Relaxed surfaces of TiGeO3 (R-3)

Miller indices refer to the conventional cell with roughly a = 5.0 Å, c = 20.3 Å. A slab's termination, or an adsorbate's site, needn't be the most stable one. Unless it was free, the lattice is the bulk crystal's, which may come from another functional.

A (0001) slab (4 Ge, 12 O and 4 Ti atoms), relaxed in r2SCAN:
20
Lattice="4.9807 0 0 -2.4903 4.3134 0 0 0 25.5952" pbc="T T F"
Ge 0 0 7.36
O 1.69 0.003 8.337
O 4.133 1.463 8.337
O 1.648 2.848 8.337
Ti 0 2.876 9.292
Ti 2.49 1.438 9.502
O 0.843 1.465 10.458
O -1.643 2.851 10.458
O 0.8 4.311 10.458
Ge 0 0 11.433
Ge 0 2.876 14.162
O 1.643 0.025 15.137
O 4.138 1.411 15.137
O 1.69 2.878 15.137
Ti 2.49 1.438 16.093
Ti 0 0 16.303
O 3.333 0.028 17.259
O 0.848 1.413 17.259
O 3.29 2.873 17.259
Ge 0 2.876 18.235

A (0001) slab (6 Ge, 18 O and 6 Ti atoms), relaxed in r2SCAN with the first 10 atoms held:
30
Lattice="4.9807 0 0 -2.4903 4.3134 0 0 0 32.4142" pbc="T T F"
Ge 0 2.876 14.169
O 1.643 0.028 15.147
O 4.135 1.408 15.147
O 1.693 2.877 15.147
Ti 2.49 1.438 16.117
Ti 0 0 16.298
O 3.336 0.029 17.267
O 0.848 1.41 17.267
O 3.287 2.874 17.267
Ge 0 2.876 18.245
Ge 0 0 7.36
O 1.69 0.003 8.337
O 4.133 1.463 8.337
O 1.648 2.848 8.337
Ti 0 2.876 9.292
Ti 2.49 1.438 9.502
O 0.843 1.465 10.458
O -1.643 2.851 10.458
O 0.8 4.311 10.458
Ge 0 0 11.433
Ge 2.49 1.438 20.981
O -0.8 1.44 21.956
O 1.643 2.9 21.956
O -0.843 4.286 21.956
Ti 0 0 22.912
Ti 0 2.876 23.122
O 0.8 1.435 24.078
O -1.648 2.903 24.078
O 0.848 4.289 24.078
Ge 2.49 1.438 25.054
